Relaxed structures: Ag3Sn with Ni on 1 of 18 Ag sites and Zn on 1 of 6 Sn sites

The cell and atoms relaxed within their starting symmetry. The learned potential PET-MAD chose the sites of any additives.

The crystal (Ag17NiSn5Zn), relaxed in r2SCAN:
24
Lattice="6.958 0.0391 -0.0488 3.2357 6.9389 0.0472 0.509 1.6698 9.0254" pbc="T T T"
Ag 4.48 5.134 0.285
Ag 2.276 3.199 0.538
Sn 6.36 2.933 0.83
Ag 4.086 1.028 1.293
Ag 1.298 0.705 1.833
Sn 9.242 5.796 2.031
Ag 6.345 5.484 2.558
Ag 4.133 3.543 2.79
Ag 8.253 3.244 3.204
Ag 5.954 1.444 3.5
Zn 3.108 1.14 3.968
Ag 4.195 6.178 4.312
Ag 8.186 5.951 4.732
Sn 6.179 3.988 5.177
Ag 3.059 3.727 5.455
Ag 0.955 1.719 5.708
Ag 4.862 1.594 6.164
Ag 6.028 6.585 6.548
Sn 2.93 6.244 7.03
Ni 7.852 4.5 7.324
Ag 4.981 4.171 7.761
Sn 2.634 2.425 7.995
Ag 6.782 2.027 8.38
Ag 7.785 7.138 8.775
